Relaxed surfaces of AlZnSbSe (R3m)

Miller indices refer to the conventional cell with roughly a = 4.1 Å, c = 20.4 Å. A slab's termination, or an adsorbate's site, needn't be the most stable one. Unless it was free, the lattice is the bulk crystal's, which may come from another functional.

A (11-20) slab (5 Al, 5 Sb, 5 Se and 5 Zn atoms), relaxed in r2SCAN:
20
Lattice="7.2151 0 0 -2.4735 6.8863 0 0 0 22.729" pbc="T T F"
Sb 4.787 4.17 6.735
Se 2.229 0.86 7.258
Al -2.293 6.609 7.614
Zn 2.571 3.282 7.761
Al 5.855 3.557 9.103
Sb 5.776 0.918 9.238
Se 0.963 4.335 9.326
Zn 0.875 6.88 9.289
Al 7.092 0.064 11.364
Se 2.179 0.883 11.364
Zn 2.161 3.457 11.364
Sb 4.641 4.312 11.364
Se 0.963 4.335 13.403
Zn 0.875 6.88 13.44
Sb 5.776 0.918 13.491
Al 5.855 3.557 13.626
Zn 2.571 3.282 14.968
Al -2.293 6.609 15.115
Se 2.229 0.86 15.471
Sb 4.787 4.17 15.994

A (11-20) slab with CO added as an adsorbate (5 Al, 1 C, 1 O, 5 Sb, 5 Se and 5 Zn atoms), relaxed in r2SCAN with the first 12 atoms held:
22
Lattice="7.2151 0 0 -2.4735 6.8863 0 0 0 22.729" pbc="T T F"
Sb 4.787 4.17 5.485
Se 2.229 0.86 6.008
Al -2.293 6.609 6.364
Zn 2.571 3.282 6.511
Al 5.855 3.557 7.853
Sb 5.776 0.918 7.988
Zn 0.875 6.88 8.039
Se 0.963 4.335 8.076
Al 7.092 0.064 10.114
Se 2.179 0.883 10.114
Zn 2.161 3.457 10.114
Sb 4.641 4.312 10.114
Zn 3.343 0.002 12.195
Sb 5.782 0.909 12.234
Se 0.957 4.336 12.155
Al 5.846 3.548 12.367
Zn 2.566 3.289 13.72
Al -2.358 6.734 14.042
Se 2.261 0.876 14.237
Sb 4.784 4.184 14.722
C 6.401 0.499 15.77
O 5.827 0.676 16.726

A (11-20) slab with CO added as an adsorbate (5 Al, 1 C, 1 O, 5 Sb, 5 Se and 5 Zn atoms), relaxed in r2SCAN with the first 12 atoms held:
22
Lattice="7.2151 0 0 -2.4735 6.8863 0 0 0 22.729" pbc="T T F"
Sb 4.787 4.17 5.485
Se 2.229 0.86 6.008
Al -2.293 6.609 6.364
Zn 2.571 3.282 6.511
Al 5.855 3.557 7.853
Sb 5.776 0.918 7.988
Zn 0.875 6.88 8.039
Se 0.963 4.335 8.076
Al 7.092 0.064 10.114
Se 2.179 0.883 10.114
Zn 2.161 3.457 10.114
Sb 4.641 4.312 10.114
Se 0.969 4.332 12.143
Zn 0.881 6.883 12.179
Sb 5.784 0.916 12.253
Al 5.86 3.557 12.359
Zn 2.392 3.342 13.932
Al -2.282 6.606 13.879
Se 2.247 0.836 14.231
Sb 4.777 4.16 14.722
C 1.299 3.842 15.742
O 1.139 4.088 16.83
